Relaxed crystal structures

LuY3N4 (Cmmm), relaxed in r2SCAN:
{"group": "Cmmm", "cell": {"a": 6.869, "b": 9.714, "c": 3.434}, "sites": [["Y", "2a", 0, 0, 0], ["Y", "4f", 0.25, 0.25, 0.5], ["Lu", "2b", 0.5, 0, 0], ["N", "4h", 0.2541, 0, 0.5], ["N", "4i", 0, 0.2521, 0]]}
